Relaxed surfaces of RbCsNi12In14 (P-3m1)

Miller indices refer to the conventional cell with roughly a = 5.2 Å, c = 47.8 Å. A slab's termination, or an adsorbate's site, needn't be the most stable one. Unless it was free, the lattice is the bulk crystal's, which may come from another functional.

A (11-21) slab (8 Cs, 112 In, 96 Ni and 8 Rb atoms), relaxed in r2SCAN+rVV10 with the first 106 atoms held:
224
Lattice="9.0134 0 0 4.5067 47.8767 0 0 0 28.749" pbc="T T F"
Ni 0.75 5.091 12.066
Ni 5.257 5.091 12.064
Ni 6.01 29.412 12.086
In 10.516 29.359 12.083
In 4.507 31.547 12.202
In 7.511 31.549 12.202
Ni 5.258 9.384 12.299
Ni 9.765 9.384 12.298
Ni 6.008 33.705 12.32
In 10.516 33.704 12.319
In 4.507 35.852 12.436
In 7.511 35.85 12.436
Ni 5.258 13.677 12.532
Ni 9.764 13.677 12.533
Ni 6.01 37.998 12.553
In 10.516 37.998 12.553
In 4.507 40.153 12.671
In 7.511 40.156 12.671
Ni 5.259 17.97 12.767
Ni 9.765 17.97 12.765
Ni 6.007 42.291 12.787
In 10.516 42.333 12.789
In 4.507 44.479 12.906
In 7.511 44.47 12.905
Rb 10.516 46.568 13.02
Rb 3.004 0.744 13.131
In 6.009 2.841 13.245
In 9.013 2.832 13.245
In 3.004 4.978 13.362
Ni 7.513 5.02 13.364
Ni 3.755 29.341 13.386
Ni 8.262 29.341 13.384
In 6.009 7.155 13.48
In 9.013 7.158 13.48
In 3.004 9.313 13.598
Ni 7.51 9.313 13.598
Ni 3.756 33.634 13.618
Ni 8.263 33.634 13.619
In 6.009 11.461 13.715
In 9.013 11.459 13.715
In 3.004 13.607 13.831
Ni 7.512 13.606 13.831
In 6.009 15.762 13.949
In 9.013 15.764 13.949
Ni 3.755 37.927 13.853
Ni 8.262 37.927 13.852
Ni 7.51 17.899 14.065
In 3.004 17.953 14.068
Ni 8.263 42.22 14.087
Ni 12.77 42.22 14.085
In 6.009 20.084 14.184
In 9.013 20.077 14.184
Cs 3.004 22.385 14.309
Cs 6.009 24.785 14.44
In 3.004 27.086 14.565
In 9.013 27.092 14.565
Ni 0.75 4.949 14.662
Ni 5.257 4.949 14.664
In 6.009 29.217 14.681
Ni 10.517 29.271 14.684
In 3.004 31.408 14.8
In 9.013 31.405 14.8
Ni 5.258 9.242 14.896
Ni 9.765 9.242 14.897
In 6.009 33.563 14.918
Ni 10.515 33.563 14.918
In 9.013 35.71 15.034
In 12.018 35.709 15.034
Ni 5.258 13.536 15.131
Ni 9.764 13.536 15.13
In 6.009 37.857 15.151
Ni 10.516 37.857 15.151
In 9.013 40.012 15.269
In 12.018 40.015 15.269
Ni 5.259 17.828 15.363
Ni 9.765 17.828 15.365
Ni 10.514 42.15 15.385
In 6.009 42.192 15.387
In 9.013 44.337 15.504
In 12.018 44.329 15.504
Rb 6.009 46.426 15.618
Rb 7.511 0.602 15.729
In 1.502 2.7 15.844
In 4.507 2.691 15.843
In 7.511 4.836 15.96
Ni 3.006 4.879 15.962
Ni 3.755 29.2 15.982
Ni 8.262 29.2 15.984
In 1.502 7.014 16.078
In 4.507 7.016 16.079
Ni 3.004 9.172 16.196
In 7.511 9.171 16.196
Ni 3.756 33.492 16.217
Ni 8.263 33.492 16.216
In 1.502 11.319 16.313
In 4.507 11.318 16.313
Ni 3.005 13.465 16.43
In 7.511 13.466 16.43
Ni 3.755 37.786 16.45
In 1.502 15.621 16.547
In 4.507 15.623 16.547
Ni 8.262 37.786 16.451
Ni 3.003 17.758 16.663
In 7.511 17.811 16.666
Ni 8.263 42.079 16.683
Ni 12.77 42.079 16.685
Cs 6.279 27.202 6.989
Ni 3.863 29.714 8.537
Ni 8.212 33.927 8.798
Ni 3.809 38.178 9.029
In 3.112 27.395 9.216
Ni 8.209 42.484 9.262
In 3.044 31.915 9.434
In 9.213 27.552 9.462
In 6.126 29.891 9.531
In 9.018 31.616 9.479
Ni 10.671 29.659 9.56
In 5.892 33.881 9.697
In 12.031 35.868 9.699
In 9.01 36.148 9.722
Rb 6.18 46.472 9.655
Rb 7.346 1.171 9.821
Ni 5.294 5.209 9.809
Ni 10.404 33.869 9.791
In 6.129 38.123 9.928
In 9.01 40.162 9.943
In 12.053 40.408 9.947
Ni 10.631 38.14 10.024
Ni 9.732 9.518 10.054
In 5.89 42.401 10.167
In 12.057 44.429 10.199
Ni 5.283 13.792 10.289
Ni 10.433 42.371 10.263
In 9.117 44.627 10.293
Ni 9.684 18.044 10.486
In 4.403 2.958 10.608
In 1.464 3.157 10.55
In 7.609 5.188 10.744
Cs 7.152 22.157 10.718
Ni 3.075 5.204 10.837
In 1.465 7.196 10.752
In 4.513 7.442 10.77
Ni 3.783 29.52 10.823
Ni 8.285 29.523 10.784
In 7.412 9.478 10.973
In 4.516 11.47 10.983
In 1.489 11.745 10.996
Ni 3.74 33.789 11.03
Ni 8.237 33.783 11.05
Ni 2.906 9.45 11.062
In 7.606 13.74 11.205
In 10.458 15.735 11.169
Ni 3.098 13.739 11.296
In 4.503 16.019 11.254
Ni 3.782 38.065 11.282
Ni 8.282 38.073 11.253
In 7.4 17.992 11.448
In 10.374 20.297 11.424
Cs 10.606 24.611 11.448
Ni 2.851 17.952 11.528
Ni 8.235 42.338 11.523
Ni 12.755 42.332 11.5
In 4.286 20.031 11.646
In 4.494 27.214 11.892
In 7.486 27.211 11.889
In 4.519 19.956 16.857
In 10.541 19.958 16.86
In 4.727 27.139 17.103
Ni 0.779 4.832 17.226
Ni 5.272 4.838 17.249
Ni 6.163 29.218 17.221
Cs 7.42 22.559 17.301
In 7.653 26.872 17.326
In 10.627 29.178 17.301
Ni 5.231 9.104 17.467
Ni 9.745 9.097 17.496
In 4.51 31.151 17.496
Ni 5.916 33.431 17.453
In 10.421 33.43 17.544
In 7.569 31.435 17.58
Ni 5.273 13.381 17.719
Ni 9.79 13.387 17.699
Ni 6.107 37.719 17.687
In 7.524 35.424 17.753
In 4.497 35.7 17.766
In 10.615 37.692 17.776
Ni 5.23 17.649 17.926
Ni 5.939 41.966 17.912
Ni 9.741 17.647 17.965
Cs 10.875 25.012 18.031
In 4.5 39.727 17.979
In 7.548 39.974 17.997
In 10.418 41.982 18.005
In 4.61 44.212 18.141
In 7.549 44.013 18.199
Ni 8.343 29.126 18.263
In 8.91 2.543 18.456
Ni 7.594 4.798 18.486
Ni 3.731 33.378 18.46
In 5.97 2.741 18.55
In 3.123 4.769 18.582
Ni 7.396 9.03 18.725
Ni 8.295 37.651 18.695
In 5.974 6.762 18.802
In 9.016 7.007 18.806
In 2.885 9.047 18.821
Ni 12.733 41.96 18.94
Rb 10.681 45.999 18.928
In 9.017 11.022 19.027
In 5.995 11.301 19.05
Ni 7.623 13.3 18.958
Rb 2.833 0.698 19.094
In 3.122 13.289 19.052
In 2.887 17.279 19.218
Ni 7.356 17.511 19.189
In 5.969 15.255 19.315
In 9.009 15.554 19.27
In 8.814 19.617 19.287
Ni 0.804 4.685 19.487
In 5.902 19.775 19.533
Ni 5.205 8.991 19.72
Ni 9.814 13.243 19.951
Ni 5.15 17.456 20.212
Cs 2.734 19.968 21.76

A (01-14) slab (6 Cs, 84 In, 72 Ni and 6 Rb atoms), relaxed in r2SCAN+rVV10 with the first 70 atoms held:
168
Lattice="5.2039 0 0 0 51.0918 0 0 0 29.9696" pbc="T T F"
In 0 7.05 12.423
Ni 2.602 7.089 12.407
In 0 23.325 12.708
In 2.602 44.652 12.693
In 0 40.089 12.809
Ni 1.302 42.365 12.753
Ni 3.902 42.365 12.753
In 0 14.183 12.944
Ni 1.302 11.907 12.999
Ni 3.902 11.907 12.999
In 0 30.947 13.045
In 2.602 9.62 13.059
In 0 47.222 13.33
Ni 2.602 47.183 13.346
Ni 0 16.725 13.59
In 2.602 16.726 13.591
Ni 0 33.524 13.677
In 2.602 33.474 13.697
Rb 0 3.082 13.919
In 2.602 49.763 13.977
In 2.602 23.849 14.116
In 0 19.276 14.235
Ni 1.3 21.543 14.182
Ni 3.904 21.543 14.182
In 2.602 40.617 14.215
In 0 36.055 14.33
Ni 1.3 38.341 14.27
Ni 3.903 38.341 14.27
Ni 1.3 7.885 14.517
Ni 3.904 7.885 14.517
In 0 10.152 14.464
In 2.602 5.577 14.584
Cs 0 26.542 14.706
In 0 43.16 14.861
Ni 2.602 43.159 14.861
Ni 0 12.703 15.109
In 2.602 12.702 15.108
Cs 2.602 29.321 15.264
In 0 50.285 15.386
In 2.602 45.71 15.505
Ni 1.302 47.978 15.452
Ni 3.902 47.978 15.452
In 2.602 19.808 15.64
Ni 1.301 17.521 15.7
Ni 3.902 17.521 15.7
In 2.602 36.587 15.735
In 0 15.245 15.755
Ni 1.302 34.319 15.788
Ni 3.902 34.319 15.788
In 0 32.013 15.854
In 0 6.099 15.992
Rb 2.602 1.688 16.05
Ni 2.602 22.339 16.292
In 0 22.388 16.272
In 0 39.136 16.379
Ni 2.602 39.137 16.379
In 2.602 8.64 16.64
Ni 0 8.679 16.624
In 2.602 24.915 16.925
In 0 46.242 16.91
In 2.602 41.679 17.025
Ni 1.3 43.955 16.97
Ni 3.904 43.955 16.97
Ni 1.3 13.497 17.216
Ni 3.904 13.497 17.216
In 2.602 15.773 17.161
In 0 11.21 17.276
In 2.602 32.537 17.262
In 2.602 48.812 17.546
Ni 0 48.773 17.563
In 2.602 5.75 8.134
Rb 2.602 2.148 8.23
Ni 0 5.652 8.34
In 0 8.172 8.598
In 2.602 12.658 8.638
In 2.602 21.599 8.706
Ni 1.291 10.385 8.935
Ni 3.913 10.385 8.935
Cs 0 28.865 9.213
In 0 15.021 9.353
In 0 32.397 9.364
Ni 2.602 15.05 9.507
Ni 2.602 32.123 9.623
In 0 22.222 9.839
In 2.602 17.662 9.898
In 2.602 34.637 9.866
In 0 39.118 9.891
In 0 48.028 9.903
Ni 1.32 19.91 10.111
Ni 3.883 19.91 10.111
In 0 3.958 10.238
In 2.602 8.573 10.235
Ni 1.3 36.838 10.202
Ni 3.904 36.838 10.202
Ni 1.282 6.357 10.297
Ni 3.922 6.357 10.297
Cs 2.602 25.129 10.422
In 2.602 41.514 10.618
Ni 0 41.526 10.756
Ni 2.602 11.129 10.874
In 0 11.185 10.938
In 2.602 48.663 11.068
In 0 44.116 11.183
Ni 1.293 46.365 11.333
Ni 3.911 46.365 11.333
In 0 18.142 11.403
Ni 1.311 15.913 11.465
Ni 3.893 15.913 11.465
In 2.602 30.408 11.543
In 0 35.019 11.516
Rb 0 0.251 11.576
In 2.602 13.629 11.6
Ni 1.309 32.777 11.584
Ni 3.894 32.777 11.584
In 2.602 4.505 11.682
Ni 0 20.713 12.063
In 2.602 20.797 12.125
Ni 0 37.578 12.145
In 2.602 37.632 12.203
In 0 18.23 17.767
Ni 2.602 18.284 17.825
In 0 35.065 17.844
Ni 2.602 35.149 17.907
In 0 0.265 18.288
Rb 2.602 4.519 18.393
Ni 1.292 23.086 18.385
Ni 3.911 23.086 18.385
In 0 25.454 18.427
In 0 42.233 18.369
In 2.602 20.843 18.453
Ni 1.291 39.949 18.505
Ni 3.913 39.949 18.505
Ni 1.309 9.497 18.637
Ni 3.895 9.497 18.637
In 2.602 37.72 18.566
In 2.602 11.746 18.786
In 0 7.199 18.901
In 2.602 44.677 19.031
Ni 0 44.733 19.095
Ni 2.602 14.337 19.213
In 0 14.349 19.352
Cs 0 30.734 19.547
In 2.602 0.812 19.732
In 0 47.289 19.735
Ni 1.32 49.505 19.672
Ni 3.884 49.505 19.672
Ni 1.302 19.024 19.768
Ni 3.902 19.024 19.768
Ni 1.281 35.952 19.858
Ni 3.922 35.952 19.858
In 2.602 7.835 20.067
In 2.602 16.744 20.079
In 0 21.226 20.104
In 2.602 33.641 20.131
In 0 38.201 20.072
Ni 0 23.739 20.347
Ni 0 40.812 20.462
In 2.602 23.465 20.606
In 2.602 40.841 20.616
Cs 2.602 26.997 20.756
Ni 1.311 45.477 21.035
Ni 3.893 45.477 21.035
In 0 34.263 21.263
In 0 43.204 21.332
In 2.602 47.69 21.372
Ni 2.602 50.21 21.629
Rb 0 2.622 21.74
In 0 50.112 21.836

A (10-13) slab (6 Cs, 84 In, 72 Ni and 6 Rb atoms), relaxed in r2SCAN+rVV10 with the first 92 atoms held:
168
Lattice="5.2039 0 0 2.6019 49.681 0 0 0 31.8146" pbc="T T F"
Ni 1.301 12.363 12.465
Ni 3.902 12.363 12.465
In 5.204 26.381 12.527
In 2.602 10.089 12.603
Cs 2.602 21.436 12.689
In 2.602 33.025 12.845
Ni 5.204 33.025 12.845
In 2.602 44.226 12.89
Ni 3.902 41.914 13.016
Ni 6.506 41.914 13.016
In 2.602 0.966 13.145
In 5.204 39.652 13.157
Ni 2.602 7.612 13.464
In 5.204 7.612 13.463
In 5.204 18.809 13.508
Ni 1.3 16.5 13.634
Ni 3.904 16.5 13.634
In 5.204 30.537 13.702
In 2.602 14.238 13.776
Ni 3.902 28.276 13.844
Ni 6.506 28.276 13.844
In 2.602 25.966 13.97
In 2.602 37.163 14.015
Ni 5.204 37.163 14.014
In 2.602 5.124 14.321
In 5.204 43.809 14.333
Ni 1.3 2.862 14.462
Ni 3.904 2.862 14.462
In 5.204 0.549 14.588
Ni 2.602 11.75 14.633
In 5.204 11.75 14.633
Cs 5.204 23.34 14.789
In 5.204 34.686 14.875
In 2.602 18.394 14.951
Ni 3.903 32.412 15.013
Ni 6.504 32.412 15.013
In 2.602 30.131 15.148
In 2.602 41.341 15.196
Ni 5.204 41.3 15.186
In 2.602 9.273 15.494
Rb 5.204 47.808 15.464
Ni 1.302 6.999 15.631
Ni 3.902 6.999 15.631
In 5.204 4.717 15.767
Ni 2.602 15.886 15.805
In 5.204 15.938 15.818
In 5.204 27.611 15.997
Ni 2.602 27.663 16.01
In 5.204 38.831 16.048
Ni 3.902 36.55 16.183
Ni 6.506 36.55 16.183
In 2.602 34.276 16.321
Rb 2.602 45.421 16.35
In 2.602 2.208 16.618
Ni 5.204 2.249 16.628
In 2.602 13.418 16.666
Ni 1.3 11.136 16.802
Ni 3.903 11.136 16.802
In 5.204 8.863 16.939
In 2.602 25.154 16.863
Cs 5.204 20.209 17.026
Ni 2.602 31.799 17.182
In 5.204 31.799 17.181
In 5.204 43 17.227
Ni 3.904 40.687 17.352
Ni 6.504 40.687 17.352
In 2.602 38.425 17.494
In 2.602 49.421 17.481
In 2.602 6.385 17.8
Ni 5.204 6.386 17.801
In 2.602 17.583 17.844
Ni 1.302 15.273 17.971
Ni 3.902 15.273 17.971
In 2.602 29.311 18.039
In 5.204 13.011 18.112
Ni 3.904 27.049 18.18
Ni 6.504 27.049 18.18
In 5.204 24.74 18.307
Ni 2.602 35.937 18.351
In 5.204 35.937 18.351
In 5.204 3.897 18.657
In 2.602 42.583 18.67
Ni 1.302 1.635 18.799
Ni 3.902 1.635 18.799
In 5.204 49.004 18.925
In 2.602 10.524 18.97
Ni 5.204 10.523 18.969
Cs 2.602 22.113 19.125
In 2.602 33.46 19.212
In 5.204 17.168 19.288
Ni 3.902 31.186 19.349
Ni 6.505 31.186 19.349
In 2.602 27.864 8.311
In 5.204 34.297 8.524
Ni 2.602 34.237 8.744
In 5.204 2.262 9.071
In 2.602 8.849 9.148
In 2.602 31.743 9.258
Ni 5.204 8.768 9.362
In 5.204 27.273 9.535
Ni 3.895 29.57 9.667
Ni 6.513 29.57 9.667
In 5.204 6.265 9.884
Cs 2.602 24.535 10.012
In 2.602 1.743 10.207
Ni 1.306 4.087 10.272
Ni 3.898 4.087 10.272
In 2.602 36.096 10.474
Rb 5.204 45.456 10.53
Ni 3.879 33.683 10.685
Ni 6.529 33.683 10.685
In 5.204 31.449 10.798
In 5.204 42.088 10.764
Ni 2.602 42.442 11.018
In 5.204 10.653 11.07
Rb 2.602 48.791 11.192
Ni 1.277 8.243 11.305
Ni 3.927 8.243 11.305
In 2.602 6.003 11.405
In 2.602 17.199 11.483
In 2.602 39.974 11.564
Ni 5.204 17.081 11.662
In 2.602 28.83 11.729
Ni 5.204 28.922 11.667
Ni 3.887 37.768 11.935
Ni 6.521 37.768 11.935
In 5.204 35.524 11.953
In 5.204 14.587 12.203
Ni 2.602 3.496 12.289
In 5.204 3.426 12.352
Ni 2.602 40.053 19.525
In 5.204 40.123 19.463
In 5.204 28.962 19.612
Ni 1.317 5.78 19.879
Ni 3.887 5.78 19.879
In 5.204 8.025 19.861
Ni 5.204 14.627 20.148
In 2.602 14.719 20.085
Ni 5.204 26.468 20.153
In 2.602 3.575 20.25
In 2.602 26.35 20.331
In 2.602 37.545 20.409
Ni 3.927 35.306 20.51
Ni 6.481 35.306 20.51
Rb 5.204 44.439 20.622
In 5.204 32.896 20.745
Ni 2.602 1.107 20.797
In 5.204 12.1 21.017
In 5.204 1.461 21.051
Ni 1.325 9.866 21.13
Ni 3.879 9.866 21.13
In 2.602 7.453 21.34
Rb 2.602 47.774 21.284
Ni 3.898 39.461 21.543
Ni 6.51 39.461 21.543
In 2.602 41.806 21.607
Cs 2.602 19.014 21.803
In 5.204 37.284 21.93
Ni 1.309 13.979 22.148
Ni 3.895 13.979 22.148
In 5.204 16.276 22.28
Ni 5.204 34.781 22.453
In 2.602 11.806 22.556
In 2.602 34.7 22.667
In 5.204 41.287 22.744
Ni 2.602 9.311 23.071
In 5.204 9.252 23.29
In 2.602 15.685 23.503

A (01-12) slab (6 Cs, 84 In, 72 Ni and 6 Rb atoms), relaxed in r2SCAN+rVV10 with the first 88 atoms held:
168
Lattice="5.2039 0 0 0 48.6482 0 0 0 31.869" pbc="T T F"
Rb 2.602 0.382 12.434
Ni 0 15.617 12.619
In 2.602 15.618 12.619
Ni 1.301 35.953 12.607
Ni 3.902 35.953 12.607
In 0 22.27 12.894
In 0 38.204 12.947
In 0 4.736 13.142
In 2.602 29.446 13.069
Ni 0 44.821 13.229
In 2.602 44.863 13.22
Ni 0 11.392 13.417
In 2.602 11.392 13.416
Ni 1.3 31.729 13.404
Ni 3.904 31.729 13.404
In 0 18.017 13.695
In 0 33.971 13.745
Ni 1.3 20.259 14.036
Ni 3.904 20.259 14.036
Ni 0 40.596 14.024
In 2.602 40.596 14.024
In 2.602 7.126 14.22
Ni 0 7.167 14.211
In 0 47.252 14.298
In 2.602 22.542 14.371
In 0 13.784 14.494
In 0 29.718 14.547
Ni 1.301 16.035 14.834
Ni 3.902 16.035 14.834
Ni 0 36.371 14.822
In 2.602 36.37 14.821
Rb 2.602 2.958 15.006
In 0 42.996 15.101
In 2.602 18.298 15.171
In 0 9.546 15.293
Cs 0 25.091 15.419
Ni 1.3 45.239 15.442
Ni 3.904 45.239 15.442
Ni 1.3 11.81 15.63
Ni 3.904 11.81 15.63
Ni 0 32.146 15.616
In 2.602 32.094 15.628
In 2.602 47.522 15.776
In 0 38.762 15.899
In 2.602 14.061 15.97
In 0 5.301 16.093
In 0 20.729 16.241
Ni 1.302 41.014 16.239
Ni 3.902 41.014 16.239
Ni 2.602 20.677 16.253
Ni 1.302 7.585 16.427
Ni 3.902 7.585 16.427
Cs 2.602 27.732 16.45
In 2.602 43.277 16.576
In 0 34.526 16.698
In 2.602 9.827 16.768
Rb 0 1.217 16.863
In 0 16.453 17.048
Ni 2.602 16.452 17.047
Ni 1.3 36.788 17.035
Ni 3.903 36.788 17.035
In 2.602 23.105 17.322
In 2.602 39.039 17.375
In 0 30.281 17.498
In 2.602 5.571 17.571
In 0 45.698 17.649
Ni 2.602 45.656 17.658
In 0 12.227 17.845
Ni 2.602 12.227 17.845
Ni 1.302 32.564 17.833
Ni 3.902 32.564 17.833
In 2.602 18.852 18.124
In 2.602 34.806 18.174
Ni 1.302 21.094 18.465
Ni 3.902 21.094 18.465
In 0 41.431 18.453
Ni 2.602 41.431 18.452
In 0 7.961 18.649
Ni 2.602 8.002 18.64
In 2.602 48.087 18.727
In 0 23.377 18.8
In 2.602 14.619 18.922
In 2.602 30.553 18.975
In 0 37.205 19.25
Ni 1.3 16.87 19.262
Ni 3.903 16.87 19.262
Ni 2.602 37.206 19.25
Rb 0 3.793 19.435
In 0 14.758 8.182
Ni 2.602 14.831 8.349
In 0 10.503 8.99
In 2.602 17.228 9.016
Ni 2.602 10.545 9.141
Rb 0 2.702 9.46
In 0 21.43 9.663
In 0 6.347 9.796
Ni 1.39 19.325 9.788
Ni 3.814 19.325 9.788
In 2.602 12.902 9.949
In 2.602 29.461 9.882
Ni 2.602 6.224 9.964
In 2.602 46.224 9.984
Cs 2.602 23.916 10.307
Ni 1.323 15.198 10.398
Ni 3.881 15.198 10.398
In 2.602 8.629 10.73
In 0 17.405 10.738
In 2.602 42.13 10.75
In 0 31.415 11.137
Ni 1.301 44.349 11.114
Ni 3.903 44.349 11.114
Ni 1.314 10.959 11.215
Ni 3.89 10.959 11.215
In 0 46.659 11.243
Ni 2.602 31.386 11.363
In 0 13.22 11.533
Cs 0 27.092 11.55
In 2.602 37.917 11.511
In 2.602 4.353 11.637
Ni 0 19.84 11.797
In 2.602 19.946 11.897
Ni 1.337 40.158 11.888
Ni 3.867 40.158 11.888
Ni 1.306 6.733 12.031
Ni 3.898 6.733 12.031
In 2.602 33.795 12.09
In 0 42.371 12.093
In 0 8.984 12.333
In 2.602 43.839 19.536
In 2.602 10.452 19.776
In 0 19.029 19.779
Ni 1.296 46.091 19.838
Ni 3.908 46.091 19.838
Ni 1.265 12.665 19.981
Ni 3.939 12.665 19.981
In 0 32.877 19.972
Ni 2.602 32.983 20.072
In 0 48.471 20.232
Cs 2.602 25.732 20.319
In 2.602 39.603 20.336
In 0 14.906 20.358
Ni 0 21.437 20.506
In 2.602 6.164 20.626
In 2.602 21.409 20.732
Ni 1.288 41.864 20.654
Ni 3.916 41.864 20.654
Ni 1.301 8.474 20.755
Ni 3.902 8.474 20.755
In 0 10.693 21.119
In 2.602 35.418 21.131
In 0 44.194 21.139
Ni 1.279 37.625 21.471
Ni 3.925 37.625 21.471
Cs 0 28.907 21.562
In 0 6.599 21.885
In 0 39.921 21.92
Ni 0 46.599 21.905
In 0 23.363 21.987
Ni 1.212 33.498 22.081
Ni 3.992 33.498 22.081
In 2.602 46.476 22.073
In 2.602 31.393 22.206
Rb 2.602 1.473 22.409
Ni 0 42.278 22.728
In 0 35.596 22.853
In 2.602 42.32 22.879
Ni 0 37.993 23.52
In 2.602 38.065 23.687

A (10-14) slab (6 Cs, 84 In, 72 Ni and 6 Rb atoms), relaxed in r2SCAN+rVV10 with the first 74 atoms held:
168
Lattice="5.2039 0 0 0 51.0918 0 0 0 30.2348" pbc="T T F"
In 0 18.148 12.424
Ni 2.602 18.097 12.407
Ni 0 39.45 12.429
In 2.602 39.45 12.43
In 0 1.867 12.707
In 0 11.003 12.941
Ni 1.3 13.28 12.997
Ni 3.903 13.28 12.997
In 2.602 32.346 12.962
Ni 1.3 34.631 13.021
Ni 3.903 34.631 13.021
In 2.602 15.565 13.056
In 0 36.908 13.077
In 0 46.044 13.311
Ni 0 8.462 13.589
In 2.602 8.462 13.588
In 0 29.764 13.594
Ni 2.602 29.814 13.611
Ni 0 43.472 13.948
Cs 0 22.301 13.991
In 2.602 43.512 13.961
In 2.602 1.329 14.11
Ni 1.302 3.644 14.181
Ni 3.902 3.644 14.181
In 0 5.91 14.232
In 2.602 27.242 14.248
In 0 15.037 14.462
Ni 1.302 17.303 14.513
Ni 3.902 17.303 14.513
In 2.602 36.377 14.482
Ni 1.302 38.654 14.538
Ni 3.902 38.654 14.538
In 2.602 19.615 14.583
In 0 40.939 14.597
Rb 0 49.933 14.777
Ni 0 12.485 15.105
In 2.602 12.486 15.106
In 0 33.836 15.129
Ni 2.602 33.836 15.13
Rb 2.602 47.48 15.458
In 2.602 5.382 15.638
Ni 1.3 7.667 15.697
Ni 3.904 7.667 15.697
In 0 26.707 15.652
Ni 1.3 29.019 15.722
Ni 3.904 29.019 15.722
In 0 9.945 15.753
In 2.602 31.284 15.772
In 0 19.079 15.986
In 2.602 40.412 16.003
Ni 1.3 42.678 16.054
Ni 3.904 42.678 16.054
In 0 44.992 16.125
Cs 2.602 24.02 16.244
In 0 2.809 16.273
Ni 2.602 2.849 16.287
Ni 0 16.507 16.624
In 2.602 16.558 16.641
In 0 37.86 16.646
Ni 2.602 37.86 16.646
In 2.602 0.277 16.924
In 2.602 9.413 17.158
Ni 1.301 11.69 17.214
Ni 3.902 11.69 17.214
In 0 30.756 17.179
Ni 1.301 33.041 17.237
Ni 3.902 33.041 17.237
In 0 13.975 17.273
In 2.602 35.318 17.294
In 2.602 44.454 17.528
In 0 6.872 17.805
Ni 2.602 6.872 17.806
Ni 0 28.224 17.828
In 2.602 28.174 17.81
In 2.602 19.362 8.11
Cs 2.602 23.02 8.064
Ni 0 19.517 8.341
In 2.602 12.515 8.636
In 0 16.995 8.592
In 2.602 3.536 8.744
Ni 1.299 14.792 8.931
Ni 3.905 14.792 8.931
In 0 10.16 9.351
Rb 0 47.955 9.377
Ni 2.602 10.127 9.508
In 0 44.58 9.636
In 0 2.933 9.851
In 2.602 7.509 9.901
Ni 2.602 44.896 9.878
Ni 1.314 5.261 10.104
Ni 3.889 5.261 10.104
In 2.602 42.387 10.107
In 2.602 16.611 10.235
In 0 28.988 10.165
In 0 37.901 10.176
Ni 1.282 18.83 10.294
Ni 3.922 18.83 10.294
In 0 21.222 10.252
Ni 1.282 40.197 10.443
Ni 3.922 40.197 10.443
Rb 2.602 0.167 10.614
In 0 14.001 10.934
Ni 2.602 14.055 10.872
In 2.602 35.492 10.89
Ni 0 35.483 11.022
In 2.602 28.347 11.338
In 0 7.04 11.397
In 0 32.89 11.445
Ni 1.312 9.269 11.463
Ni 3.892 9.269 11.463
In 2.602 11.556 11.599
Ni 1.29 30.641 11.604
Ni 3.914 30.641 11.604
In 2.602 20.675 11.675
Cs 0 25.452 11.684
In 0 42.003 11.787
In 2.602 46.647 11.752
Ni 1.319 44.241 11.855
Ni 3.885 44.241 11.855
In 2.602 4.401 12.126
Ni 0 4.472 12.063
In 0 41.921 18.109
Ni 2.602 41.849 18.172
Ni 1.283 2.08 18.38
Ni 3.921 2.08 18.38
In 2.602 4.319 18.448
In 0 50.766 18.483
Ni 1.312 15.681 18.631
Ni 3.892 15.681 18.631
Cs 2.602 20.87 18.551
In 0 25.647 18.56
In 0 34.766 18.636
In 2.602 13.431 18.789
Ni 1.29 37.052 18.772
Ni 3.914 37.052 18.772
In 2.602 39.281 18.837
In 0 17.975 18.896
Ni 2.602 10.838 19.213
In 0 10.83 19.345
In 2.602 32.321 19.301
Ni 0 32.267 19.362
Rb 0 46.155 19.621
Ni 1.32 6.124 19.792
Ni 3.884 6.124 19.792
Ni 1.32 27.492 19.941
Ni 3.884 27.492 19.941
In 2.602 25.1 19.983
In 0 29.711 20
In 0 3.934 20.128
In 2.602 8.42 20.059
In 2.602 17.333 20.07
Ni 1.287 41.06 20.131
Ni 3.916 41.06 20.131
In 0 38.813 20.334
Ni 0 1.426 20.357
In 2.602 43.389 20.384
In 2.602 1.741 20.599
Ni 0 36.194 20.727
In 2.602 36.162 20.884
Rb 2.602 49.459 20.858
Ni 1.303 31.529 21.304
Ni 3.9 31.529 21.304
In 0 42.785 21.491
In 2.602 29.326 21.643
In 0 33.806 21.599
Ni 2.602 26.804 21.893
In 0 26.959 22.125
Cs 0 23.302 22.171
